Relaxed structures: Si0.09375Ge0.84375Sn0.0625/Ge on Ge(001)

Each layer is strained to the substrate's lattice, and an alloy is one quasirandom cell.

Bulk Si0.09375Ge0.84375Sn0.0625, strained in its (001) plane (27 Ge, 3 Si and 2 Sn atoms), relaxed in r2SCAN+rVV10:
32
Lattice="7.9903 0 0 0 7.9903 0 0 0 11.4284" pbc="T T T"
Ge 4.008 4.01 0.691
Ge 7.971 4.006 0.697
Si 4.005 7.975 0.694
Si 7.975 7.978 0.696
Ge 2.013 4.069 2.049
Ge 1.997 7.909 2.025
Ge 5.987 0.003 2.102
Ge 5.968 3.99 2.13
Ge 2.017 5.983 3.524
Ge 5.977 5.985 3.533
Sn 2.036 1.998 3.562
Ge 5.944 2.003 3.565
Ge 0.003 5.914 4.908
Ge 7.897 2.085 4.993
Ge 3.999 5.996 4.993
Si 4.082 1.991 5.077
Ge 4.019 0.01 6.439
Ge 4.014 3.983 6.43
Ge 7.974 4.017 6.444
Sn 7.98 7.975 6.449
Ge 2.091 0.006 7.927
Ge 2.004 3.992 7.861
Ge 5.989 4.01 7.885
Ge 5.91 7.98 7.953
Ge 2.015 2.006 9.321
Ge 5.977 2.007 9.324
Ge 2.02 5.987 9.314
Ge 5.973 5.986 9.317
Ge 0.001 1.969 10.736
Ge 4.012 6.007 10.739
Ge 7.974 6.021 10.715
Ge 3.995 1.985 10.76

A superlattice of the two layers (87 Ge, 6 Si and 3 Sn atoms), relaxed in r2SCAN:
96
Lattice="7.9903 0 0 0 7.9903 0 0 0 34.0925" pbc="T T T"
Ge 4.014 4.013 0.644
Ge 7.965 4.005 0.711
Si 4.008 7.97 0.702
Si 7.967 7.975 0.718
Ge 2.027 4.071 2.032
Ge 1.998 7.903 2.028
Ge 5.981 0 2.118
Ge 5.954 3.989 2.123
Ge 2.022 5.976 3.522
Ge 5.972 5.979 3.538
Sn 2.041 2.001 3.554
Ge 5.935 2.006 3.567
Ge 0.005 5.91 4.906
Ge 7.897 2.089 4.984
Ge 3.997 5.995 4.997
Si 4.08 1.991 5.081
Ge 4.018 0.011 6.443
Ge 4.013 3.982 6.431
Ge 7.977 4.016 6.443
Sn 7.982 7.977 6.447
Ge 2.094 0.007 7.933
Ge 2.006 3.992 7.861
Ge 5.989 4.009 7.881
Ge 5.908 7.979 7.957
Ge 2.02 2.011 9.324
Ge 5.975 2.012 9.324
Ge 2.024 5.983 9.316
Ge 5.97 5.98 9.319
Ge 0.002 1.973 10.73
Ge 7.976 6.02 10.708
Ge 3.997 1.999 10.771
Ge 4.013 5.996 10.752
Ge 7.975 4.008 12.119
Si 4.007 7.978 12.111
Si 7.977 7.98 12.108
Ge 4.01 4.012 12.166
Ge 1.997 7.915 13.432
Ge 5.991 0.004 13.508
Ge 1.987 4.074 13.51
Ge 6.001 3.991 13.585
Sn 2.017 1.979 14.999
Ge 5.972 1.979 14.995
Ge 1.994 6.014 14.957
Ge 5.999 6.011 14.962
Ge 3.999 6.005 16.379
Ge 7.989 6.009 16.39
Si 4.091 1.988 16.468
Ge 7.899 1.984 16.479
Ge 4.021 0.009 17.823
Ge 4.019 3.988 17.802
Ge 7.971 4.016 17.831
Ge 7.97 7.971 17.858
Ge 2.008 0.005 19.231
Ge 2.006 3.991 19.217
Ge 5.988 4.02 19.26
Ge 5.987 7.966 19.277
Ge 2.007 5.99 20.642
Ge 2 2.001 20.651
Ge 5.993 2.001 20.655
Ge 5.985 5.989 20.698
Ge 0.002 1.999 22.071
Ge 3.995 1.999 22.073
Ge 0.014 5.991 22.075
Ge 3.983 5.992 22.09
Ge 0.004 0 23.491
Ge 3.99 0.004 23.496
Ge 0.005 3.994 23.491
Ge 3.99 3.992 23.494
Ge 1.996 0.002 24.914
Ge 1.997 3.993 24.909
Ge 5.992 3.996 24.903
Ge 5.993 7.989 24.909
Ge 1.996 2.001 26.324
Ge 5.991 2.001 26.323
Ge 1.997 5.988 26.326
Ge 5.99 5.988 26.326
Ge 0.001 2.004 27.734
Ge 3.99 2.002 27.74
Ge 3.992 5.987 27.745
Ge 7.989 5.985 27.74
Ge 0.001 0.004 29.134
Ge 3.988 0.003 29.148
Ge 0.001 3.99 29.166
Ge 3.988 3.991 29.171
Ge 5.997 0.009 30.541
Ge 1.992 3.994 30.598
Ge 5.993 3.983 30.579
Ge 1.987 7.989 30.561
Ge 5.998 6.009 31.946
Ge 1.988 1.979 31.998
Ge 5.995 1.978 31.993
Ge 1.986 6.009 31.999
Ge 3.994 1.953 33.406
Ge 7.985 1.963 33.43
Ge 4.021 6.037 33.367
Ge 7.957 6.023 33.402
